Relaxed structures: MoSTe on HfS2

In the stack, the two sheets are strained by up to about 3% to share a cell.

The stack (Hf13Mo16S42Te16), relaxed in r2SCAN+rVV10:
87
Lattice="13.25 0 0 -6.625 11.4749 0 0 0 23.8533" pbc="T T F"
S 7.647 0.295 7.021
S 4.076 1.179 7.022
S 0.51 2.058 7.021
S 10.192 2.942 7.022
S 6.625 3.825 7.02
S 3.057 4.706 7.021
S -0.51 5.589 7.021
S 9.171 6.474 7.021
S 5.606 7.355 7.021
S 2.038 8.238 7.021
S -1.53 9.121 7.021
S -5.098 10.005 7.021
S 4.589 10.887 7.021
Hf 0 0 8.436
Hf 9.684 0.884 8.435
Hf 6.115 1.767 8.434
Hf 2.547 2.648 8.436
Hf -1.019 3.53 8.435
Hf 8.663 4.413 8.435
Hf 5.096 5.296 8.435
Hf 1.53 6.178 8.433
Hf -2.039 7.06 8.433
Hf 7.644 7.944 8.435
Hf 4.078 8.828 8.434
Hf 0.51 9.71 8.431
Hf -3.06 10.592 8.433
S -0.003 7.649 9.848
S 2.038 0.591 9.86
S 11.724 1.47 9.862
S 8.158 2.356 9.859
S 4.589 3.236 9.861
S 1.015 4.118 9.86
S -2.551 5.002 9.858
S 7.133 5.885 9.862
S 3.567 6.763 9.856
S -3.569 8.538 9.856
S 6.115 9.415 9.861
S 2.552 10.293 9.853
S -1.017 11.184 9.851
Te 0.311 2.083 13.472
Te 3.622 2.08 13.474
Te 6.93 2.081 13.477
Te 10.245 2.084 13.474
Te 8.592 4.949 13.472
Te -1.341 4.952 13.477
Te 1.97 4.955 13.477
Te 5.279 4.953 13.472
Te -2.998 7.815 13.481
Te 0.313 7.822 13.488
Te 3.622 7.826 13.479
Te 6.937 7.819 13.473
Te -4.659 10.684 13.475
Te -1.349 10.684 13.486
Te 1.961 10.691 13.484
Te 5.276 10.69 13.474
Mo 0.31 0.17 15.384
Mo 3.62 0.169 15.389
Mo 6.933 0.171 15.391
Mo 10.247 0.171 15.388
Mo -1.346 3.038 15.386
Mo 1.967 3.039 15.385
Mo 5.277 3.04 15.386
Mo 8.59 3.039 15.386
Mo -3.002 5.905 15.388
Mo 0.312 5.907 15.39
Mo 3.624 5.909 15.387
Mo 6.935 5.907 15.385
Mo -4.659 8.775 15.388
Mo -1.346 8.775 15.394
Mo 1.967 8.778 15.393
Mo 5.28 8.777 15.386
S 0.311 2.082 16.865
S 3.622 2.082 16.867
S 6.935 2.083 16.867
S 10.247 2.083 16.866
S -1.346 4.951 16.868
S 1.968 4.951 16.867
S 5.279 4.952 16.867
S 8.591 4.951 16.866
S -3.003 7.818 16.869
S 0.311 7.818 16.871
S 3.625 7.82 16.868
S 6.935 7.819 16.866
S -4.66 10.689 16.868
S -1.347 10.689 16.87
S 1.967 10.691 16.87
S 5.28 10.689 16.866
